Relaxed crystal structures

Fe14GaGe (Cmmm), relaxed in r2SCAN:
{"group": "Cmmm", "cell": {"a": 5.994, "b": 8.007, "c": 7.979}, "sites": [["Fe", "2a", 0, 0, 0], ["Fe", "2b", 0.5, 0, 0], ["Fe", "4e", 0.25, 0.25, 0], ["Fe", "4f", 0.25, 0.25, 0.5], ["Fe", "8n", 0, 0.2503, 0.2537], ["Fe", "8o", 0.2498, 0, 0.2452], ["Ga", "2c", 0.5, 0, 0.5], ["Ge", "2d", 0, 0, 0.5]]}

Fe14ZnGe (Cmmm), relaxed in r2SCAN:
{"group": "Cmmm", "cell": {"a": 5.956, "b": 8.016, "c": 8.01}, "sites": [["Fe", "2a", 0, 0, 0], ["Fe", "2b", 0.5, 0, 0], ["Fe", "4e", 0.25, 0.25, 0], ["Fe", "4f", 0.25, 0.25, 0.5], ["Fe", "8n", 0, 0.2493, 0.2532], ["Fe", "8o", 0.2513, 0, 0.2452], ["Zn", "2c", 0.5, 0, 0.5], ["Ge", "2d", 0, 0, 0.5]]}

TiFe14Ga (Cmmm), relaxed in r2SCAN:
{"group": "Cmmm", "cell": {"a": 5.81, "b": 8.154, "c": 8.12}, "sites": [["Ti", "2a", 0, 0, 0], ["Fe", "2c", 0.5, 0, 0.5], ["Fe", "2d", 0, 0, 0.5], ["Fe", "4e", 0.25, 0.25, 0], ["Fe", "4f", 0.25, 0.25, 0.5], ["Fe", "8n", 0, 0.2516, 0.2507], ["Fe", "8o", 0.2491, 0, 0.2576], ["Ga", "2b", 0.5, 0, 0]]}

TiFe14Al (Cmmm), relaxed in r2SCAN:
{"group": "Cmmm", "cell": {"a": 5.857, "b": 8.102, "c": 8.098}, "sites": [["Ti", "2a", 0, 0, 0], ["Fe", "2c", 0.5, 0, 0.5], ["Fe", "2d", 0, 0, 0.5], ["Fe", "4e", 0.25, 0.25, 0], ["Fe", "4f", 0.25, 0.25, 0.5], ["Fe", "8n", 0, 0.2532, 0.2495], ["Fe", "8o", 0.2483, 0, 0.2574], ["Al", "2b", 0.5, 0, 0]]}
